Relaxed structures from a DFT study of an ordered monolayer of the phosphonic acid C18H39O3P (R-PO(OH)2 → RPO3H* + H*, R = octadecyl, H* on a surface anion) on bare Cu2O(111)

They can include metastable forms, forms that only their symmetry keeps from distorting, and reference structures, such as a clean host or a free molecule. Many lattices were held, and may come from another functional. Learned potentials proposed many of the starting structures, and made any amorphous part.

A slab (18 C, 16 Cu, 39 H, 11 O and 1 P atoms), relaxed in rev-vdW-DF2 with the first 12 atoms held:
85
Lattice="2.9912 -5.1809 0 2.9912 5.1809 0 0 0 54" pbc="T T F"
O 3.5 1.739 1
Cu 1.951 -2.578 1.627
Cu 3.378 0.077 1.687
Cu 2.124 2.662 1.716
O 3.496 -1.709 2.111
Cu 0.98 -0.497 2.224
O 2.842 -4.786 3.472
Cu 3.041 -1.505 3.914
Cu 1.334 1.229 4.211
Cu 4.325 1.218 4.158
Cu 2.772 3.872 4.252
O 2.842 2.11 4.836
O 2.766 -1.353 5.774
Cu 2.774 -3.055 6.543
Cu 1.292 -0.494 6.535
Cu 4.252 -0.499 6.52
Cu 2.806 2.086 6.683
O 5.758 0.377 7.196
O 2.802 2.073 8.53
Cu 1.376 -2.151 8.942
Cu 2.84 -4.865 9.04
Cu 4.235 -2.222 9.041
Cu 2.767 0.246 8.951
O 2.809 -1.384 9.9
O 2.982 -4.932 10.892
H 1.968 -2.501 11.247
H 3.327 -0.723 11.184
O 4.474 2.097 11.899
P 4.987 0.588 11.993
O 3.713 -0.317 12.071
H 1.624 1.434 12.883
C 2.83 -4.784 13.566
H 3.233 4.548 13.56
C 0.965 1.421 13.77
H 3.524 -2.746 13.857
H 5.072 0.453 14.375
H 3.508 2.296 14.457
H 2.291 0.111 14.859
C 1.797 1.091 15.011
C 2.85 2.149 15.336
H 2.35 3.123 15.504
H 1.126 0.965 15.884
H 2.446 -2.225 16.009
H 4.17 0.808 16.412
C 3.693 1.797 16.562
C 1.778 -2.348 16.884
H 1.301 -1.359 17.038
H 3.028 1.673 17.439
H 4.356 -1.541 17.574
H 3.091 -3.692 17.96
C 2.612 -2.705 18.114
C 3.686 -1.669 18.447
H 3.207 -0.682 18.604
H 1.942 -2.831 18.987
H 3.272 4.313 19.138
H 2.004 2.162 19.52
C 4.518 -2.031 19.676
C 2.602 4.184 20.011
H 5.116 -0.01 20.172
H 3.847 -2.157 20.549
H 2.188 -0.194 20.709
H 3.914 2.83 21.076
C 3.435 3.817 21.239
C 1.518 -0.331 21.581
H 1.038 0.654 21.749
H 2.764 3.684 22.11
H 4.094 0.469 22.292
H 2.831 -1.691 22.637
C 2.35 -0.707 22.806
C 3.42 0.326 23.16
H 2.939 1.309 23.332
H 1.677 -0.848 23.675
H 2.993 -4.045 23.886
H 4.733 -1.038 24.209
C 4.248 -0.058 24.387
C 5.314 0.975 24.754
H 4.828 1.952 24.946
H 3.573 -0.209 25.251
H 1.924 1.783 25.483
H 0.651 -0.398 25.781
C 3.16 -4.6 25.972
C 1.232 1.62 26.326
H 3.762 -2.588 26.563
H 5.481 0.423 26.837
H 1.831 1.311 27.197

A slab (16 Cu and 8 O atoms), relaxed in rev-vdW-DF2 with the first 12 atoms held:
24
Lattice="2.9912 -5.1809 0 2.9912 5.1809 0 0 0 54" pbc="T T F"
O 3.5 1.739 1
Cu 1.951 -2.578 1.627
Cu 3.378 0.077 1.687
Cu 2.124 2.662 1.716
O 3.496 -1.709 2.111
Cu 0.98 -0.497 2.224
O 2.842 -4.786 3.472
Cu 3.041 -1.505 3.914
Cu 1.334 1.229 4.211
Cu 4.325 1.218 4.158
Cu 2.772 3.872 4.252
O 2.842 2.11 4.836
O 2.749 -1.4 5.762
Cu 1.25 -0.522 6.435
Cu 4.266 -0.497 6.389
Cu 2.764 -3.116 6.501
Cu 2.78 1.845 6.693
O 5.756 0.338 7.189
O 2.744 1.369 8.522
Cu 2.587 4.183 8.542
Cu 2.828 -0.432 9.014
Cu 4.238 2.345 9.046
Cu 4.216 -2.908 9.092
O 2.743 -2.09 9.764
